Relaxed surfaces of AlNi7Ge2Cu6 (Pmmm)

Miller indices refer to the conventional cell with roughly a = 3.6 Å, b = 5.0 Å, c = 10.1 Å. A slab's termination, or an adsorbate's site, needn't be the most stable one. Unless it was free, the lattice is the bulk crystal's, which may come from another functional.

A (120) slab with OH added as an adsorbate (Al4Cu24Ge8HNi28O), relaxed in RPBE with the first 32 atoms held:
66
Lattice="8.9446 0 0 0 10.3301 0 0 0 20.4581" pbc="T T F"
Cu 8.181 3.862 5.729
Cu 8.181 6.468 5.729
Al 5.944 0 5.808
Ge 1.522 2.424 5.781
Cu 3.717 3.849 5.84
Cu 1.478 5.165 5.817
Cu 5.927 5.165 5.756
Cu 3.717 6.481 5.84
Ge 1.522 7.906 5.781
Ni 1.497 0 5.899
Ni 3.732 1.273 5.913
Ni 8.203 1.29 5.883
Ni 8.203 9.04 5.883
Ni 3.732 9.058 5.913
Ni 5.986 2.553 5.972
Ni 5.986 7.777 5.972
Al 2.927 0 7.948
Ni 7.397 0 7.91
Ni 0.706 1.278 7.934
Ge 7.416 2.438 7.942
Cu 0.701 3.861 7.918
Cu 5.133 3.895 7.935
Cu 2.912 5.165 7.947
Cu 7.401 5.165 7.854
Cu 5.133 6.435 7.935
Cu 0.701 6.469 7.918
Ge 7.416 7.892 7.942
Ni 0.706 9.052 7.934
Ni 5.152 1.269 7.95
Ni 2.928 2.558 7.952
Ni 2.928 7.772 7.952
Ni 5.152 9.061 7.95
Al 8.839 0 9.991
Ni 2.126 1.282 10.033
Ni 6.612 1.266 10.008
Ge 4.333 2.424 10.02
Ni 8.845 2.563 9.999
Cu 2.121 3.868 10.032
Cu 6.647 3.9 9.996
Cu 8.861 5.165 10.007
Cu 6.647 6.43 9.996
Cu 2.121 6.462 10.032
Ni 8.845 7.767 9.999
Ge 4.333 7.906 10.02
Ni 2.126 9.048 10.033
Ni 6.612 9.064 10.008
Ni 4.387 0 10.1
Cu 4.376 5.165 10.096
Ni 5.783 2.596 11.932
Ni 5.783 7.734 11.932
Ni 1.275 0 12.035
Ni 8.036 1.281 12.034
Ni 8.036 9.049 12.034
Ni 3.475 1.315 12.115
Cu 8.043 3.857 12.117
Cu 1.335 5.165 12.141
Cu 8.043 6.473 12.117
Ni 3.475 9.015 12.115
Al 5.918 0 12.209
Ge 1.276 2.44 12.168
Cu 3.579 3.882 12.212
Cu 5.842 5.165 12.187
Cu 3.579 6.448 12.212
Ge 1.276 7.89 12.168
O 4.558 0 13.484
H 4.587 0 14.455
